Relaxed structures: P-4m2 CdZnTe2(100) [zincblende (110)] on I-42d CuGaS2(110)

3 cells of CdZnTe2(100) on 2 of CuGaS2(110), with [011] along [1-10]; the film is strained by −2.9% and −4.7% in the plane and +3.7% along its normal. The learned potential PET-MAD placed the film on the substrate, for up to three pairs of terminations. DFT then relaxed up to 6 Å on each side of the interface, with the rest of the substrate held and the rest of the film rigid, and the same atoms of each slab alone.

The interface (15 Cd, 24 Cu, 24 Ga, 48 S, 30 Te and 15 Zn atoms), relaxed in r2SCAN+rVV10:
156
Lattice="4.3727 6.0972 0 -8.5019 6.0972 0 0 0 57.6" pbc="T T F"
S -3.189 2.337 6.559
S -5.254 8.434 6.559
S -7.486 5.406 6.884
S -1.048 5.406 6.884
Cu -1.369 3.237 7.413
Ga -5.573 6.471 7.404
Ga 0.864 6.471 7.404
Cu -3.434 9.334 7.413
Cu -6.149 8.968 8.581
Cu 0.289 8.968 8.581
S 0.088 2.283 8.791
S -4.242 5.25 8.759
S 2.195 5.25 8.759
Ga -2.126 6.092 8.756
Ga 4.312 6.092 8.756
S -1.976 8.38 8.791
S -3.174 2.287 10.625
Ga -1.013 3.061 10.635
S -7.455 5.346 10.643
S -1.018 5.346 10.643
Cu -5.294 6.093 10.621
Cu 1.143 6.093 10.621
S -5.239 8.384 10.625
Ga -3.078 9.158 10.635
Cu 0 0 12.511
S 0.029 2.285 12.513
Ga -4.251 3.049 12.511
Ga 2.186 3.049 12.511
S -4.22 5.337 12.51
S 2.218 5.337 12.51
Cu -2.065 6.097 12.511
S -2.035 8.382 12.513
S -3.187 2.288 14.389
Cu -1.032 3.049 14.387
S -1.003 5.334 14.385
Ga -5.283 6.097 14.387
Ga 1.154 6.097 14.387
S -5.252 8.385 14.389
Cu -3.097 9.146 14.387
S -3.067 11.431 14.385
Ga 0 0 16.263
S 0.031 2.288 16.261
Cu -4.251 3.049 16.263
Cu 2.186 3.049 16.263
S -4.221 5.334 16.265
S 2.216 5.334 16.265
Ga -2.065 6.097 16.263
S -2.033 8.385 16.261
Ga -1.032 3.049 18.139
S -7.438 5.337 18.14
S -1.001 5.337 18.14
Cu -5.283 6.097 18.139
Cu 1.154 6.097 18.139
S -5.254 8.382 18.137
S 1.183 8.382 18.137
Ga -3.097 9.146 18.139
Cu 0 0 20.014
S 0.029 2.285 20.016
Ga -4.251 3.049 20.014
Ga 2.186 3.049 20.014
S -4.22 5.337 20.013
S 2.218 5.337 20.013
Cu -2.065 6.097 20.014
S -2.035 8.382 20.016
S -3.187 2.288 21.892
Cu -1.032 3.049 21.89
S -1.003 5.334 21.888
Ga -5.283 6.097 21.89
Ga 1.154 6.097 21.89
S -5.252 8.385 21.892
Cu -3.097 9.146 21.89
S -3.067 11.431 21.888
S 0.097 2.275 23.674
Ga -2.062 6.137 23.745
S -2.078 8.412 23.741
Cu 0.073 9.158 23.748
S 2.243 5.328 23.793
S -4.223 5.352 23.801
Ga -8.481 6.094 23.761
Cu -6.249 9.127 23.863
Ga -1.081 3.072 25.437
S -0.891 5.339 25.551
S 1.168 8.366 25.593
S -7.414 5.343 25.659
Ga -3.112 9.146 25.661
Cu -5.221 6.102 25.751
Cu 1.336 6.072 25.804
S -5.286 8.383 25.827
Cu -2.34 6.175 27.003
Cu 3.849 6.17 26.987
S -0.215 2.3 27.329
S -1.915 8.333 27.382
Ga -4.181 3.079 27.505
Ga 1.926 2.995 27.666
S -4.234 5.323 27.681
S 2.05 5.244 27.85
Cd 3.447 6.436 29.79
Te -3.045 2.253 29.876
Cd -4.764 6.161 30.037
Te -6.998 7.906 30.12
Te -3.166 8.411 30.352
Cd -0.924 6.925 30.572
Zn 1.426 3.35 32.304
Te -0.819 4.761 32.273
Te 3.38 5.062 32.301
Zn -3.077 3.427 32.356
Te -5.235 4.819 32.419
Zn -3.108 9.493 32.636
Cd -0.762 6.343 34.59
Te 1.283 2.125 34.657
Cd -5.103 6.434 34.659
Cd 3.486 6.489 34.692
Te 1.317 8.195 34.662
Te -2.919 8.113 34.805
Zn -3.012 3.424 36.977
Zn 1.28 3.424 36.977
Te -5.152 4.894 36.977
Te -0.861 4.894 36.977
Te 3.431 4.894 36.977
Zn -2.93 9.521 36.977
Te 1.258 2.104 39.274
Cd -5.103 6.457 39.276
Cd -0.812 6.457 39.276
Cd 3.48 6.457 39.276
Te -2.952 8.201 39.274
Te 1.339 8.201 39.274
Zn -3.012 3.424 41.572
Zn 1.28 3.424 41.572
Te -5.152 4.894 41.573
Te -0.861 4.894 41.573
Te 3.431 4.894 41.573
Zn -2.93 9.521 41.572
Te 1.258 2.104 43.869
Cd -5.103 6.457 43.872
Cd -0.812 6.457 43.872
Cd 3.48 6.457 43.872
Te -2.952 8.201 43.869
Te 1.339 8.201 43.869
Zn -3.012 3.424 46.168
Zn 1.28 3.424 46.168
Te -5.152 4.894 46.168
Te -0.861 4.894 46.168
Te 3.431 4.894 46.168
Zn -2.93 9.521 46.168
Te 1.25 2.011 48.369
Te -2.961 8.108 48.369
Te 1.331 8.108 48.369
Cd -5.113 6.323 48.611
Cd -0.821 6.323 48.611
Cd 3.47 6.323 48.611
Zn -3.007 3.824 50.193
Zn 1.285 3.824 50.193
Zn -2.926 9.921 50.193
Te -5.152 4.96 51.058
Te -0.861 4.96 51.058
Te 3.431 4.96 51.058

The strained slab of P-4m2 CdZnTe2(100) [zincblende (110)] alone (15 Cd, 30 Te and 15 Zn atoms), relaxed in r2SCAN+rVV10:
60
Lattice="4.3727 6.0972 0 -8.5019 6.0972 0 0 0 34.56" pbc="T T F"
Te -3.036 2.366 6.702
Te 1.256 2.366 6.702
Te -2.954 8.463 6.702
Cd -0.889 0.867 7.467
Cd -5.1 6.964 7.467
Cd -0.808 6.964 7.467
Zn -3.018 3.398 9.101
Zn 1.274 3.398 9.101
Zn -2.936 9.496 9.101
Te -5.159 4.896 9.242
Te -0.867 4.896 9.242
Te 3.424 4.896 9.242
Te 1.265 2.131 11.457
Cd -5.091 6.481 11.526
Cd -0.799 6.481 11.526
Cd 3.492 6.481 11.526
Te -2.946 8.228 11.457
Te 1.346 8.228 11.457
Zn -3.01 3.417 13.777
Zn 1.282 3.417 13.777
Te -5.15 4.888 13.778
Te -0.859 4.888 13.778
Te 3.433 4.888 13.778
Zn -2.929 9.514 13.777
Te 1.26 2.097 16.074
Cd -5.101 6.451 16.077
Cd -0.81 6.451 16.077
Cd 3.482 6.451 16.077
Te -2.951 8.194 16.074
Te 1.341 8.194 16.074
Zn -3.01 3.417 18.373
Zn 1.282 3.417 18.373
Te -5.15 4.888 18.373
Te -0.859 4.888 18.373
Te 3.433 4.888 18.373
Zn -2.929 9.514 18.373
Te 1.26 2.097 20.67
Cd -5.101 6.451 20.672
Cd -0.81 6.451 20.672
Cd 3.482 6.451 20.672
Te -2.951 8.194 20.67
Te 1.341 8.194 20.67
Zn -3.01 3.417 22.968
Zn 1.282 3.417 22.968
Te -5.15 4.888 22.969
Te -0.859 4.888 22.969
Te 3.433 4.888 22.969
Zn -2.929 9.514 22.968
Te 1.251 2.005 25.169
Te -2.959 8.102 25.169
Te 1.333 8.102 25.169
Cd -5.111 6.316 25.411
Cd -0.819 6.316 25.411
Cd 3.472 6.316 25.411
Zn -3.005 3.817 26.994
Zn 1.286 3.817 26.994
Zn -2.924 9.914 26.994
Te -5.15 4.953 27.858
Te -0.859 4.953 27.858
Te 3.433 4.953 27.858

The interface (15 Cd, 24 Cu, 24 Ga, 48 S, 30 Te and 15 Zn atoms), relaxed in r2SCAN+rVV10:
156
Lattice="4.3727 6.0972 0 -8.5019 6.0972 0 0 0 57.6" pbc="T T F"
S -3.189 2.337 6.665
S -5.254 8.434 6.665
S -7.486 5.406 6.99
S -1.048 5.406 6.99
Cu -1.369 3.237 7.519
Ga -5.573 6.471 7.51
Ga 0.864 6.471 7.51
Cu -3.434 9.334 7.519
Cu -6.149 8.968 8.687
Cu 0.289 8.968 8.687
S 0.088 2.283 8.898
S -4.242 5.25 8.865
S 2.195 5.25 8.865
Ga -2.126 6.092 8.862
Ga 4.312 6.092 8.862
S -1.976 8.38 8.898
S -3.174 2.287 10.731
Ga -1.013 3.061 10.741
S -7.455 5.346 10.749
S -1.018 5.346 10.749
Cu -5.294 6.093 10.727
Cu 1.143 6.093 10.727
S -5.239 8.384 10.731
Ga -3.078 9.158 10.741
Cu 0 0 12.617
S 0.029 2.285 12.619
Ga -4.251 3.049 12.617
Ga 2.186 3.049 12.617
S -4.22 5.337 12.616
S 2.218 5.337 12.616
Cu -2.065 6.097 12.617
S -2.035 8.382 12.619
S -3.187 2.288 14.495
Cu -1.032 3.049 14.493
S -1.003 5.334 14.492
Ga -5.283 6.097 14.493
Ga 1.154 6.097 14.493
S -5.252 8.385 14.495
Cu -3.097 9.146 14.493
S -3.067 11.431 14.492
Ga 0 0 16.369
S 0.031 2.288 16.367
Cu -4.251 3.049 16.369
Cu 2.186 3.049 16.369
S -4.221 5.334 16.371
S 2.216 5.334 16.371
Ga -2.065 6.097 16.369
S -2.033 8.385 16.367
Ga -1.032 3.049 18.245
S -7.438 5.337 18.247
S -1.001 5.337 18.247
Cu -5.283 6.097 18.245
Cu 1.154 6.097 18.245
S -5.254 8.382 18.243
S 1.183 8.382 18.243
Ga -3.097 9.146 18.245
Cu 0 0 20.12
S 0.029 2.285 20.122
Ga -4.251 3.049 20.12
Ga 2.186 3.049 20.12
S -4.22 5.337 20.119
S 2.218 5.337 20.119
Cu -2.065 6.097 20.12
S -2.035 8.382 20.122
S -3.187 2.288 21.998
Cu -1.032 3.049 21.996
S -1.003 5.334 21.995
Ga -5.283 6.097 21.996
Ga 1.154 6.097 21.996
S -5.252 8.385 21.998
Cu -3.097 9.146 21.996
S -3.067 11.431 21.995
S -0.006 2.318 23.828
Cu 2.141 3.062 23.848
S -1.974 8.379 23.782
Ga 0.005 0.045 23.852
S -4.197 5.33 23.912
S 2.22 5.348 23.918
Ga -2.044 6.101 23.869
Cu -4.19 3.035 23.951
Ga -3.169 9.191 25.529
Ga -1.052 3.064 25.733
S -7.35 5.356 25.677
S -5.272 8.335 25.681
S -0.968 5.353 25.765
Cu 1.273 6.036 25.945
S 1.167 8.325 25.87
Cu -5.087 6.041 25.967
Cu -2.555 6.201 27.134
Cu 4.035 6.157 27.125
S 0.121 2.239 27.444
S -2.308 8.445 27.426
Ga -6.268 9.121 27.581
Ga -0.103 8.977 27.708
S 2.205 5.254 27.926
S -4.291 5.139 27.986
Zn -3.084 6.343 29.755
Te -0.544 7.469 29.945
Te -5.213 8.001 29.857
Zn 1.666 6.027 30.143
Te -1.059 1.885 30.382
Zn -7.354 6.822 30.749
Te -3.046 5.188 32.244
Cd -0.545 9.216 32.163
Cd -5.029 9.357 32.34
Te -2.772 10.963 32.426
Te 1.282 4.891 32.494
Cd -1.012 3.338 32.676
Te -0.772 7.827 34.62
Zn -7.18 6.248 34.683
Zn -2.936 6.337 34.676
Zn 1.338 6.302 34.707
Te -5.08 7.8 34.665
Te -0.851 1.606 34.794
Cd -0.814 3.239 36.992
Te -2.955 4.982 36.99
Te 1.336 4.982 36.99
Cd -5.025 9.336 36.992
Cd -0.733 9.336 36.992
Te -2.874 11.08 36.99
Te -0.863 1.676 39.289
Zn -7.225 6.302 39.288
Zn -2.933 6.302 39.288
Zn 1.358 6.302 39.288
Te -5.074 7.773 39.289
Te -0.782 7.773 39.289
Cd -0.814 3.239 41.588
Te -2.955 4.982 41.585
Te 1.336 4.982 41.585
Cd -5.025 9.336 41.588
Cd -0.733 9.336 41.588
Te -2.874 11.08 41.585
Te -0.863 1.676 43.884
Zn -7.225 6.302 43.884
Zn -2.933 6.302 43.884
Zn 1.358 6.302 43.884
Te -5.074 7.773 43.884
Te -0.782 7.773 43.884
Cd -0.814 3.239 46.183
Te -2.955 4.982 46.181
Te 1.336 4.982 46.181
Cd -5.025 9.336 46.183
Cd -0.733 9.336 46.183
Te -2.874 11.08 46.181
Te -0.875 1.637 48.44
Te -5.085 7.735 48.44
Te -0.793 7.735 48.44
Zn -7.237 6.231 48.544
Zn -2.946 6.231 48.544
Zn 1.346 6.231 48.544
Cd -5.1 3.71 50.207
Cd -0.808 3.71 50.207
Cd -5.019 9.807 50.207
Te -7.246 5.215 50.953
Te -2.955 5.215 50.953
Te 1.337 5.215 50.953

The strained slab of P-4m2 CdZnTe2(100) [zincblende (110)] alone (15 Cd, 30 Te and 15 Zn atoms), relaxed in r2SCAN+rVV10:
60
Lattice="4.3727 6.0972 0 -8.5019 6.0972 0 0 0 34.56" pbc="T T F"
Te -0.872 1.772 6.7
Te -5.08 7.87 6.702
Te -0.788 7.869 6.699
Zn -7.229 6.749 7.589
Zn -2.938 6.748 7.587
Zn 1.354 6.748 7.586
Cd -0.821 3.183 9.116
Cd -5.032 9.281 9.118
Cd -0.742 9.28 9.115
Te -2.962 4.949 9.424
Te 1.328 4.95 9.426
Te -2.885 11.046 9.426
Te -0.872 1.727 11.552
Te -5.083 7.824 11.553
Te -0.79 7.825 11.552
Zn -7.232 6.343 11.665
Zn -2.94 6.344 11.665
Zn 1.352 6.345 11.665
Cd -0.82 3.239 13.9
Te -2.96 4.982 13.898
Te 1.331 4.982 13.898
Cd -5.03 9.336 13.9
Cd -0.738 9.336 13.9
Te -2.879 11.08 13.898
Te -0.869 1.676 16.196
Zn -7.23 6.302 16.196
Zn -2.938 6.302 16.196
Zn 1.353 6.302 16.196
Te -5.079 7.773 16.196
Te -0.787 7.773 16.196
Cd -0.82 3.239 18.495
Te -2.96 4.982 18.493
Te 1.331 4.982 18.493
Cd -5.03 9.336 18.495
Cd -0.738 9.336 18.495
Te -2.879 11.08 18.493
Te -0.869 1.676 20.792
Zn -7.23 6.302 20.791
Zn -2.938 6.302 20.791
Zn 1.353 6.302 20.791
Te -5.079 7.773 20.792
Te -0.787 7.773 20.792
Cd -0.82 3.239 23.09
Te -2.96 4.982 23.088
Te 1.331 4.982 23.088
Cd -5.03 9.336 23.09
Cd -0.738 9.336 23.09
Te -2.879 11.08 23.088
Te -0.88 1.637 25.347
Te -5.09 7.735 25.347
Te -0.799 7.735 25.347
Zn -7.242 6.231 25.451
Zn -2.951 6.231 25.451
Zn 1.341 6.231 25.451
Cd -5.105 3.71 27.115
Cd -0.814 3.71 27.115
Cd -5.024 9.807 27.115
Te -7.251 5.215 27.861
Te -2.96 5.215 27.861
Te 1.332 5.215 27.861
